Relaxed structures: F-43m GaSb(110) on P-4m2 InGaSb2(100) [zincblende (110)]

1 cell of GaSb(110) on 1 of InGaSb2(100), with [1-10] along [010]; the film is strained by +4.6% and +2.9% in the plane and −2.0% along its normal. The learned potential PET-MAD placed the film on the substrate, for up to three pairs of terminations. DFT then relaxed up to 6 Å on each side of the interface, with the rest of the substrate held and the rest of the film rigid, and the same atoms of each slab alone.

The interface (16 Ga, 5 In and 21 Sb atoms), relaxed in r2SCAN+rVV10:
42
Lattice="4.4447 0 0 0 6.3882 0 0 0 57.6" pbc="T T F"
Sb 2.215 4.46 6.963
In 4.438 5.939 7.714
Ga 2.228 3.246 9.345
Sb 0.003 1.752 9.405
In 0 0 11.623
Sb 2.222 4.681 11.623
Sb 0 1.708 13.845
Ga 2.222 3.194 13.845
In 0 0 16.067
Sb 2.222 4.681 16.067
Sb 0 1.708 18.29
Ga 2.222 3.194 18.29
In 0 0 20.512
Sb 2.222 4.681 20.512
Sb 4.436 1.7 22.742
Ga 2.212 3.185 22.719
Sb 2.209 4.679 24.926
In 4.431 0.008 24.981
Sb 4.423 1.703 27.228
Ga 2.203 3.222 27.156
Ga 4.421 0.047 29.303
Sb 2.196 4.887 29.253
Sb 4.413 1.696 31.401
Ga 2.192 3.253 31.376
Ga 4.406 0.054 33.508
Sb 2.183 4.884 33.499
Sb 4.4 1.691 35.617
Ga 2.178 3.251 35.617
Ga 4.4 0.057 37.734
Sb 2.178 4.885 37.734
Sb 4.4 1.691 39.851
Ga 2.178 3.251 39.851
Ga 4.4 0.057 41.968
Sb 2.178 4.885 41.968
Sb 4.4 1.691 44.085
Ga 2.178 3.251 44.085
Ga 4.404 0.051 46.202
Sb 2.18 4.87 46.21
Sb 4.404 1.726 48.308
Ga 2.184 3.278 48.388
Ga 4.396 6.006 49.89
Sb 2.174 4.726 50.637

The strained slab of F-43m GaSb(110) alone (11 Ga and 11 Sb atoms), relaxed in r2SCAN+rVV10:
22
Lattice="4.4447 0 0 0 6.3882 0 0 0 35.84" pbc="T T F"
Sb 2.174 4.725 7.134
Ga 4.396 6.005 7.881
Ga 2.184 3.278 9.383
Sb 4.404 1.726 9.463
Ga 4.405 0.051 11.569
Sb 2.181 4.87 11.561
Sb 4.4 1.691 13.686
Ga 2.178 3.251 13.686
Ga 4.4 0.057 15.803
Sb 2.178 4.885 15.803
Sb 4.4 1.691 17.92
Ga 2.178 3.251 17.92
Ga 4.4 0.057 20.037
Sb 2.178 4.885 20.037
Sb 4.4 1.691 22.154
Ga 2.178 3.251 22.154
Ga 4.404 0.051 24.271
Sb 2.18 4.87 24.279
Sb 4.404 1.726 26.377
Ga 2.184 3.278 26.457
Ga 4.396 6.006 27.959
Sb 2.174 4.726 28.706

The interface (16 Ga, 5 In and 21 Sb atoms), relaxed in r2SCAN+rVV10:
42
Lattice="4.4447 0 0 0 6.3882 0 0 0 57.6" pbc="T T F"
Sb 4.442 1.559 6.861
Ga 2.219 2.757 7.722
In 0.003 0.079 9.294
Sb 2.222 4.736 9.454
Sb 0 1.708 11.622
Ga 2.222 3.194 11.622
In 0 0 13.844
Sb 2.222 4.681 13.844
Sb 0 1.708 16.067
Ga 2.222 3.194 16.067
In 0 0 18.289
Sb 2.222 4.681 18.289
Sb 0 1.708 20.511
Ga 2.222 3.194 20.511
In 0.004 0.006 22.738
Sb 2.226 4.686 22.72
Ga 2.229 3.194 24.93
Sb 0.006 1.711 24.962
Sb 2.231 4.683 27.139
In 0.009 0.015 27.196
Sb 0.008 1.709 29.445
Ga 2.231 3.23 29.371
Ga 0.009 0.05 31.518
Sb 2.231 4.893 31.473
Sb 0.007 1.696 33.616
Ga 2.232 3.254 33.594
Ga 0.012 0.054 35.719
Sb 2.234 4.881 35.719
Sb 0.011 1.687 37.836
Ga 2.234 3.248 37.836
Ga 0.012 0.054 39.953
Sb 2.234 4.881 39.953
Sb 0.011 1.687 42.07
Ga 2.234 3.248 42.07
Ga 0.012 0.054 44.187
Sb 2.234 4.881 44.187
Sb 0.014 1.672 46.312
Ga 2.238 3.242 46.304
Sb 2.238 4.916 48.41
Ga 0.017 0.081 48.49
Ga 2.23 2.808 49.992
Sb 0.008 1.528 50.739
